Relaxed point defects in MgAu7Al2 (I4/mmm)

Each is one defect in a periodic cell, named by the atoms that it adds and removes. Nearby atoms may have rearranged, and its site needn't be the most stable one. Unless it was free, the lattice is the bulk crystal's, which may come from another functional.

One Mg vacancy (Al10Au35Mg4), relaxed in r2SCAN:
49
Lattice="-4.2951 -8.5903 0 -8.5903 4.2951 0 -2.1476 -2.1476 -9.7308" pbc="T T T"
Au -8.621 -8.566 -9.728
Mg -6.457 -6.454 -9.729
Au -4.315 -4.316 -9.723
Mg -6.431 -2.15 -9.726
Au -6.447 -8.634 -7.872
Au -12.937 -6.442 -7.876
Au -4.242 -2.148 -7.858
Au -10.73 0.04 -7.856
Au -8.608 -6.436 -7.787
Au -4.295 -6.445 -7.804
Au -10.735 -4.285 -7.8
Au -6.447 -4.3 -7.789
Au -8.584 -2.147 -7.789
Au -6.442 0.004 -7.788
Al -12.907 -4.314 -6.395
Al -4.268 -4.28 -6.382
Al -8.606 0.026 -6.377
Al -4.274 -0.014 -6.379
Al -8.593 -4.291 -6.328
Au -6.435 -8.596 -4.867
Au -8.59 -6.455 -4.856
Au -4.296 -6.449 -4.873
Au -10.763 -4.301 -4.864
Au -6.418 -4.314 -4.871
Au -8.615 -2.129 -4.86
Au -4.27 -2.142 -4.867
Au -10.737 0.006 -4.857
Au -6.443 0.012 -4.875
Au -8.598 2.153 -4.863
Al -6.427 -6.468 -3.354
Al -10.759 -6.428 -3.352
Al -6.44 -2.151 -3.403
Al -10.765 -2.163 -3.349
Al -2.126 -2.128 -3.336
Au -4.303 -6.483 -1.875
Au -8.591 -6.446 -1.943
Au -10.79 -4.294 -1.873
Au -6.449 -4.295 -1.942
Au -4.297 -2.158 -1.931
Au -8.586 -2.142 -1.942
Au -10.738 0.002 -1.927
Au -6.425 -0.007 -1.944
Au -2.095 0 -1.855
Au -8.586 2.191 -1.859
Mg -8.602 -4.293 -0.005
Au -10.718 -2.126 -0.008
Au -6.443 -2.148 0
Mg -8.576 0.011 -0.002
Au -6.412 2.123 -0.003
